Relaxed structures from a DFT study of a single Ag adatom on Si(100)-(2×1), with one Cl on each dimer atom

They can include metastable forms and reference structures, such as a clean host or a free molecule. Learned potentials proposed many of the starting structures, and made any amorphous part.

A clean slab (Cl8H16Si56), relaxed in r2SCAN+rVV10 with the first 32 atoms held:
80
Lattice="10.8715 0 0 0 10.8715 0 0 0 26.4" pbc="T T F"
H 0.806 0.807 2.004
H 6.24 0.805 2
H 1.913 1.914 2.004
H 7.35 1.915 2
H 3.523 3.525 2.004
H 8.958 3.523 2
H 4.631 4.632 2.004
H 10.068 4.633 2
H 0.804 6.241 2
H 6.241 6.242 2.004
H 7.349 7.35 2.004
H 1.914 7.351 2
H 3.522 8.959 2
H 8.959 8.96 2.004
H 4.632 10.069 2
H 10.066 10.068 2.004
Si 0 0.001 2.927
Si 5.436 0.001 2.927
Si 2.718 2.719 2.927
Si 8.154 2.719 2.927
Si 0 5.437 2.927
Si 5.436 5.437 2.927
Si 2.718 8.155 2.927
Si 8.154 8.155 2.927
Si 4.077 1.36 4.286
Si 9.513 1.36 4.286
Si 1.359 4.078 4.286
Si 6.795 4.078 4.286
Si 4.077 6.796 4.286
Si 9.513 6.796 4.286
Si 1.359 9.514 4.286
Si 6.795 9.514 4.286
Si 8.132 0.023 5.643
Si 5.458 2.698 5.643
Si 10.85 2.741 5.643
Si 8.176 5.415 5.643
Si 2.696 5.459 5.643
Si 0.022 8.133 5.643
Si 5.414 8.177 5.643
Si 2.74 10.851 5.643
Si 1.359 1.36 6.922
Si 4.077 4.078 6.922
Si 6.795 6.796 6.922
Si 9.513 9.514 6.922
Si 6.795 1.36 7.077
Si 9.513 4.078 7.077
Si 1.359 6.796 7.077
Si 4.077 9.514 7.077
Si 0 0.001 8.244
Si 2.718 2.719 8.244
Si 5.436 5.437 8.244
Si 8.154 8.155 8.244
Si 5.436 0.001 8.474
Si 8.154 2.719 8.474
Si 0 5.437 8.474
Si 2.718 8.155 8.474
Si 9.578 1.295 9.725
Si 4.012 1.426 9.725
Si 1.425 4.013 9.725
Si 6.729 4.144 9.725
Si 4.143 6.731 9.725
Si 9.447 6.862 9.725
Si 6.861 9.448 9.725
Si 1.294 9.579 9.725
Si 2.215 0.505 10.938
Si 0.504 2.216 10.938
Si 4.933 3.223 10.938
Si 3.222 4.934 10.938
Si 7.651 5.941 10.938
Si 5.94 7.652 10.938
Si 10.368 8.659 10.938
Si 8.657 10.37 10.938
Cl 2.712 0.008 12.873
Cl 0.007 2.713 12.873
Cl 5.429 2.726 12.873
Cl 2.725 5.431 12.873
Cl 8.147 5.444 12.873
Cl 5.443 8.149 12.873
Cl 10.865 8.162 12.873
Cl 8.161 10.866 12.873

A clean slab (Cl8H16Si56), relaxed in rev-vdW-DF2 with the first 32 atoms held:
80
Lattice="10.8715 0 0 0 10.8715 0 0 0 26.4" pbc="T T F"
H 0.806 0.807 2.004
H 6.24 0.805 2
H 1.913 1.914 2.004
H 7.35 1.915 2
H 3.523 3.525 2.004
H 8.958 3.523 2
H 4.631 4.632 2.004
H 10.068 4.633 2
H 0.804 6.241 2
H 6.241 6.242 2.004
H 7.349 7.35 2.004
H 1.914 7.351 2
H 3.522 8.959 2
H 8.959 8.96 2.004
H 4.632 10.069 2
H 10.066 10.068 2.004
Si 0 0.001 2.927
Si 5.436 0.001 2.927
Si 2.718 2.719 2.927
Si 8.154 2.719 2.927
Si 0 5.437 2.927
Si 5.436 5.437 2.927
Si 2.718 8.155 2.927
Si 8.154 8.155 2.927
Si 4.077 1.36 4.286
Si 9.513 1.36 4.286
Si 1.359 4.078 4.286
Si 6.795 4.078 4.286
Si 4.077 6.796 4.286
Si 9.513 6.796 4.286
Si 1.359 9.514 4.286
Si 6.795 9.514 4.286
Si 8.133 0.022 5.652
Si 5.457 2.698 5.652
Si 10.851 2.74 5.652
Si 8.175 5.416 5.652
Si 2.697 5.458 5.652
Si 0.021 8.134 5.652
Si 5.415 8.176 5.652
Si 2.739 10.852 5.652
Si 1.359 1.36 6.943
Si 4.077 4.078 6.943
Si 6.795 6.796 6.943
Si 9.513 9.514 6.943
Si 6.795 1.36 7.093
Si 9.513 4.078 7.093
Si 1.359 6.796 7.093
Si 4.077 9.514 7.093
Si 0 0.001 8.274
Si 2.718 2.719 8.274
Si 5.436 5.437 8.274
Si 8.154 8.155 8.274
Si 5.436 0.001 8.497
Si 8.154 2.719 8.497
Si 0 5.437 8.497
Si 2.718 8.155 8.497
Si 9.576 1.297 9.761
Si 4.014 1.423 9.761
Si 1.422 4.015 9.761
Si 6.732 4.141 9.761
Si 4.14 6.733 9.761
Si 9.45 6.859 9.761
Si 6.858 9.451 9.761
Si 1.296 9.577 9.761
Si 2.217 0.502 10.982
Si 0.501 2.219 10.982
Si 4.935 3.22 10.982
Si 3.219 4.936 10.982
Si 7.653 5.938 10.982
Si 5.937 7.654 10.982
Si 10.371 8.656 10.982
Si 8.655 10.372 10.982
Cl 8.15 0.005 12.928
Cl 5.44 2.715 12.928
Cl 10.868 2.723 12.928
Cl 2.714 5.441 12.928
Cl 8.158 5.433 12.928
Cl 0.004 8.151 12.928
Cl 5.432 8.159 12.928
Cl 2.722 10.869 12.928

A clean slab (Cl8H16Si56), relaxed in PBEsol with the first 32 atoms held:
80
Lattice="10.8715 0 0 0 10.8715 0 0 0 26.4" pbc="T T F"
H 0.806 0.807 2.004
H 6.24 0.805 2
H 1.913 1.914 2.004
H 7.35 1.915 2
H 3.523 3.525 2.004
H 8.958 3.523 2
H 4.631 4.632 2.004
H 10.068 4.633 2
H 0.804 6.241 2
H 6.241 6.242 2.004
H 7.349 7.35 2.004
H 1.914 7.351 2
H 3.522 8.959 2
H 8.959 8.96 2.004
H 4.632 10.069 2
H 10.066 10.068 2.004
Si 0 0.001 2.927
Si 5.436 0.001 2.927
Si 2.718 2.719 2.927
Si 8.154 2.719 2.927
Si 0 5.437 2.927
Si 5.436 5.437 2.927
Si 2.718 8.155 2.927
Si 8.154 8.155 2.927
Si 4.077 1.36 4.286
Si 9.513 1.36 4.286
Si 1.359 4.078 4.286
Si 6.795 4.078 4.286
Si 4.077 6.796 4.286
Si 9.513 6.796 4.286
Si 1.359 9.514 4.286
Si 6.795 9.514 4.286
Si 8.132 0.024 5.639
Si 5.458 2.697 5.639
Si 10.85 2.742 5.639
Si 8.176 5.415 5.639
Si 2.696 5.459 5.639
Si 0.023 8.133 5.639
Si 5.414 8.177 5.639
Si 2.74 10.851 5.639
Si 1.359 1.36 6.917
Si 4.077 4.078 6.917
Si 6.795 6.796 6.917
Si 9.513 9.514 6.917
Si 6.795 1.36 7.07
Si 9.513 4.078 7.07
Si 1.359 6.796 7.07
Si 4.077 9.514 7.07
Si 0 0.001 8.239
Si 2.718 2.719 8.239
Si 5.436 5.437 8.239
Si 8.154 8.155 8.239
Si 5.436 0.001 8.461
Si 8.154 2.719 8.461
Si 0 5.437 8.461
Si 2.718 8.155 8.461
Si 9.576 1.297 9.712
Si 4.014 1.423 9.712
Si 1.422 4.015 9.712
Si 6.732 4.141 9.712
Si 4.14 6.733 9.712
Si 9.45 6.859 9.712
Si 6.858 9.451 9.712
Si 1.296 9.577 9.712
Si 2.212 0.507 10.919
Si 0.506 2.213 10.919
Si 4.93 3.225 10.919
Si 3.224 4.931 10.919
Si 7.648 5.943 10.919
Si 5.942 7.649 10.919
Si 10.366 8.661 10.919
Si 8.66 10.367 10.919
Cl 2.696 0.023 12.864
Cl 0.022 2.697 12.864
Cl 5.414 2.741 12.864
Cl 2.74 5.415 12.864
Cl 8.132 5.459 12.864
Cl 5.458 8.133 12.864
Cl 10.85 8.177 12.864
Cl 8.176 10.851 12.864
